Relaxed surfaces of Fe5Ni2 (I4/mmm)

Miller indices refer to the conventional cell with roughly a = 2.8 Å, c = 20.1 Å. A slab's termination, or an adsorbate's site, needn't be the most stable one. Unless it was free, the lattice is the bulk crystal's, which may come from another functional.

A (110) slab (25 Fe and 10 Ni atoms, net moment 80.4 μB), relaxed in r2SCAN:
35
Lattice="4.0229 0 0 -2.0115 10.0216 0 0 0 22.1858" pbc="T T F"
Fe 2.011 1.44 7.028
Fe 0 8.582 7.028
Fe 0 0 7.075
Fe 2.011 4.267 7.056
Fe 0 5.754 7.056
Ni 0 2.864 7.215
Ni 2.011 7.158 7.215
Fe 2.011 0 9.041
Fe 0 1.414 9.074
Ni 2.011 2.84 9.092
Fe 0 4.317 9.071
Fe 2.011 5.705 9.071
Ni 0 7.181 9.092
Fe 2.011 8.608 9.074
Fe 0 0 11.093
Fe 2.011 1.419 11.093
Ni 0 2.848 11.093
Fe 2.011 4.297 11.093
Fe 0 5.725 11.093
Ni 2.011 7.173 11.093
Fe 0 8.603 11.093
Fe 2.011 0 13.144
Fe 0 1.414 13.112
Ni 2.011 2.84 13.094
Fe 0 4.317 13.115
Fe 2.011 5.705 13.115
Ni 0 7.181 13.094
Fe 2.011 8.608 13.112
Ni 0 2.864 14.971
Ni 2.011 7.158 14.971
Fe 0 0 15.111
Fe 2.011 4.267 15.13
Fe 0 5.754 15.13
Fe 2.011 1.44 15.158
Fe 0 8.582 15.158

A (110) slab with C added as an adsorbate (1 C, 50 Fe and 20 Ni atoms, net moment 159.7 μB), relaxed in r2SCAN with the first 42 atoms held:
71
Lattice="8.0458 0 0 -2.0115 10.0216 0 0 0 22.1858" pbc="T T F"
Fe 0 0 5.825
Fe 4.023 0 5.825
Fe 2.011 1.44 5.778
Fe 6.034 1.44 5.778
Fe 2.011 4.267 5.806
Fe 6.034 4.267 5.806
Fe 0 5.754 5.806
Fe 4.023 5.754 5.806
Fe 0 8.582 5.778
Fe 4.023 8.582 5.778
Ni 0 2.864 5.965
Ni 4.023 2.864 5.965
Ni 2.011 7.158 5.965
Ni 6.034 7.158 5.965
Fe 2.011 0 7.791
Fe 6.034 0 7.791
Fe 0 1.414 7.824
Fe 4.023 1.414 7.824
Ni 2.011 2.84 7.842
Ni 6.034 2.84 7.842
Fe 0 4.317 7.821
Fe 4.023 4.317 7.821
Fe 2.011 5.705 7.821
Fe 6.034 5.705 7.821
Ni 0 7.181 7.842
Ni 4.023 7.181 7.842
Fe 2.011 8.608 7.824
Fe 6.034 8.608 7.824
Fe 0 0 9.843
Fe 4.023 0 9.843
Fe 2.011 1.419 9.843
Fe 6.034 1.419 9.843
Ni 0 2.848 9.843
Ni 4.023 2.848 9.843
Fe 2.011 4.297 9.843
Fe 6.034 4.297 9.843
Fe 0 5.725 9.843
Fe 4.023 5.725 9.843
Ni 2.011 7.173 9.843
Ni 6.034 7.173 9.843
Fe 0 8.603 9.843
Fe 4.023 8.603 9.843
Ni 1.976 2.853 11.791
Fe -0.04 4.311 11.839
Fe 1.983 5.706 11.84
Ni -0.028 7.168 11.791
Fe 1.979 0 11.933
Fe 6.004 0 11.906
Fe -0.032 1.422 11.873
Fe 3.991 1.421 11.872
Ni 5.989 2.843 11.866
Fe 3.994 4.326 11.866
Fe 5.997 5.701 11.864
Ni 3.981 7.18 11.866
Fe 1.982 8.604 11.873
Fe 6.005 8.596 11.873
Ni -0.105 2.913 13.721
Ni 4.029 2.901 13.731
Ni 2.021 7.109 13.717
Ni 5.934 7.119 13.736
Fe 1.981 4.337 13.837
Fe -0.06 5.684 13.835
Fe 3.887 0.008 13.854
Fe 5.996 1.399 13.916
Fe 1.957 1.794 13.932
Fe 5.974 4.277 13.903
Fe 3.992 5.745 13.903
Fe -0.039 8.227 13.932
Fe 3.976 8.622 13.915
Fe -1.965 10.013 13.854
C 1.966 0 14.255

A (110) slab with C added as an adsorbate (1 C, 50 Fe and 20 Ni atoms, net moment 159.8 μB), relaxed in r2SCAN with the first 42 atoms held:
71
Lattice="8.0458 0 0 -2.0115 10.0216 0 0 0 22.1858" pbc="T T F"
Fe 0 0 5.825
Fe 4.023 0 5.825
Fe 2.011 1.44 5.778
Fe 6.034 1.44 5.778
Fe 2.011 4.267 5.806
Fe 6.034 4.267 5.806
Fe 0 5.754 5.806
Fe 4.023 5.754 5.806
Fe 0 8.582 5.778
Fe 4.023 8.582 5.778
Ni 0 2.864 5.965
Ni 4.023 2.864 5.965
Ni 2.011 7.158 5.965
Ni 6.034 7.158 5.965
Fe 2.011 0 7.791
Fe 6.034 0 7.791
Fe 0 1.414 7.824
Fe 4.023 1.414 7.824
Ni 2.011 2.84 7.842
Ni 6.034 2.84 7.842
Fe 0 4.317 7.821
Fe 4.023 4.317 7.821
Fe 2.011 5.705 7.821
Fe 6.034 5.705 7.821
Ni 0 7.181 7.842
Ni 4.023 7.181 7.842
Fe 2.011 8.608 7.824
Fe 6.034 8.608 7.824
Fe 0 0 9.843
Fe 4.023 0 9.843
Fe 2.011 1.419 9.843
Fe 6.034 1.419 9.843
Ni 0 2.848 9.843
Ni 4.023 2.848 9.843
Fe 2.011 4.297 9.843
Fe 6.034 4.297 9.843
Fe 0 5.725 9.843
Fe 4.023 5.725 9.843
Ni 2.011 7.173 9.843
Ni 6.034 7.173 9.843
Fe 0 8.603 9.843
Fe 4.023 8.603 9.843
Fe -0.016 1.411 11.849
Fe 4.013 1.404 11.847
Ni 2.001 2.827 11.813
Ni -0.03 7.184 11.828
Ni 4.019 7.185 11.828
Fe 1.999 8.605 11.839
Fe 6.019 0.002 11.894
Ni 6.013 2.842 11.856
Fe -0.006 4.308 11.873
Fe 4.002 4.313 11.871
Fe 6.022 5.691 11.86
Fe 6.02 8.6 11.859
Fe -0.01 10.017 11.879
Fe 1.995 5.723 11.957
Ni -0.067 2.818 13.73
Ni 4.054 2.815 13.724
Ni 6.018 7.118 13.705
Fe 8.018 0.031 13.84
Fe 4.016 0.027 13.888
Fe 1.997 1.379 13.883
Fe 6.015 1.431 13.925
Fe 1.995 3.929 13.945
Fe 6.017 4.288 13.892
Fe 0.028 5.715 13.871
Fe 3.961 5.72 13.869
Ni 1.988 7.488 13.869
Fe -0.082 8.627 13.905
Fe 4.065 8.618 13.907
C 1.995 5.731 14.186

A (110) slab with O added as an adsorbate (50 Fe, 20 Ni and 1 O atoms, net moment 161.9 μB), relaxed in r2SCAN with the first 42 atoms held:
71
Lattice="8.0458 0 0 -2.0115 10.0216 0 0 0 22.1858" pbc="T T F"
Fe 0 0 5.825
Fe 4.023 0 5.825
Fe 2.011 1.44 5.778
Fe 6.034 1.44 5.778
Fe 2.011 4.267 5.806
Fe 6.034 4.267 5.806
Fe 0 5.754 5.806
Fe 4.023 5.754 5.806
Fe 0 8.582 5.778
Fe 4.023 8.582 5.778
Ni 0 2.864 5.965
Ni 4.023 2.864 5.965
Ni 2.011 7.158 5.965
Ni 6.034 7.158 5.965
Fe 2.011 0 7.791
Fe 6.034 0 7.791
Fe 0 1.414 7.824
Fe 4.023 1.414 7.824
Ni 2.011 2.84 7.842
Ni 6.034 2.84 7.842
Fe 0 4.317 7.821
Fe 4.023 4.317 7.821
Fe 2.011 5.705 7.821
Fe 6.034 5.705 7.821
Ni 0 7.181 7.842
Ni 4.023 7.181 7.842
Fe 2.011 8.608 7.824
Fe 6.034 8.608 7.824
Fe 0 0 9.843
Fe 4.023 0 9.843
Fe 2.011 1.419 9.843
Fe 6.034 1.419 9.843
Ni 0 2.848 9.843
Ni 4.023 2.848 9.843
Fe 2.011 4.297 9.843
Fe 6.034 4.297 9.843
Fe 0 5.725 9.843
Fe 4.023 5.725 9.843
Ni 2.011 7.173 9.843
Ni 6.034 7.173 9.843
Fe 0 8.603 9.843
Fe 4.023 8.603 9.843
Ni 2.004 2.851 11.823
Fe -0.017 4.316 11.845
Fe 2.006 5.704 11.844
Ni -0.007 7.17 11.823
Fe 2 0 11.873
Fe 6.026 0 11.924
Fe 0.001 1.406 11.87
Fe 4.008 1.405 11.873
Ni 6.023 2.836 11.857
Fe 4.018 4.322 11.856
Fe 6.019 5.7 11.856
Ni 4.013 7.186 11.857
Fe 1.997 8.617 11.873
Fe 6.036 8.615 11.87
Ni -0.048 2.878 13.707
Ni 4.021 2.88 13.712
Ni 2.011 7.136 13.705
Ni 5.989 7.15 13.713
Fe 1.998 4.298 13.845
Fe -0.026 5.722 13.846
Fe 6.014 1.412 13.912
Fe 1.988 1.61 13.927
Fe 6.008 4.271 13.885
Fe 4.009 5.75 13.884
Fe -0.018 8.412 13.928
Fe 3.999 8.61 13.912
Fe 3.936 0.003 13.959
Fe -1.973 10.019 13.965
O 1.988 0 14.899

A (110) slab (50 Fe and 20 Ni atoms, net moment 161 μB), relaxed in r2SCAN with the first 42 atoms held:
70
Lattice="8.0458 0 0 -2.0115 10.0216 0 0 0 22.1858" pbc="T T F"
Fe 0 0 5.825
Fe 4.023 0 5.825
Fe 2.011 1.44 5.778
Fe 6.034 1.44 5.778
Fe 2.011 4.267 5.806
Fe 6.034 4.267 5.806
Fe 0 5.754 5.806
Fe 4.023 5.754 5.806
Fe 0 8.582 5.778
Fe 4.023 8.582 5.778
Ni 0 2.864 5.965
Ni 4.023 2.864 5.965
Ni 2.011 7.158 5.965
Ni 6.034 7.158 5.965
Fe 2.011 0 7.791
Fe 6.034 0 7.791
Fe 0 1.414 7.824
Fe 4.023 1.414 7.824
Ni 2.011 2.84 7.842
Ni 6.034 2.84 7.842
Fe 0 4.317 7.821
Fe 4.023 4.317 7.821
Fe 2.011 5.705 7.821
Fe 6.034 5.705 7.821
Ni 0 7.181 7.842
Ni 4.023 7.181 7.842
Fe 2.011 8.608 7.824
Fe 6.034 8.608 7.824
Fe 0 0 9.843
Fe 4.023 0 9.843
Fe 2.011 1.419 9.843
Fe 6.034 1.419 9.843
Ni 0 2.848 9.843
Ni 4.023 2.848 9.843
Fe 2.011 4.297 9.843
Fe 6.034 4.297 9.843
Fe 0 5.725 9.843
Fe 4.023 5.725 9.843
Ni 2.011 7.173 9.843
Ni 6.034 7.173 9.843
Fe 0 8.603 9.843
Fe 4.023 8.603 9.843
Ni 2.004 2.841 11.843
Ni 6.025 2.839 11.847
Ni -0.008 7.181 11.843
Ni 4.013 7.183 11.847
Fe 2.004 0 11.904
Fe 6.028 0 11.901
Fe -0.006 1.415 11.865
Fe 4.015 1.413 11.864
Fe -0.008 4.316 11.867
Fe 4.015 4.318 11.867
Fe 2.003 5.705 11.867
Fe 6.026 5.704 11.867
Fe 2.004 8.608 11.865
Fe 6.028 8.608 11.863
Ni -0.013 2.863 13.724
Ni 4.015 2.863 13.721
Ni 2.003 7.158 13.724
Ni 6.021 7.161 13.722
Fe 4.007 0.001 13.876
Fe 8.039 0 13.873
Fe 2.001 1.439 13.917
Fe 6.024 1.44 13.913
Fe 2.003 4.266 13.883
Fe 6.022 4.267 13.883
Fe -0.012 5.755 13.882
Fe 4.014 5.756 13.883
Fe -0.01 8.583 13.916
Fe 4.01 8.582 13.913
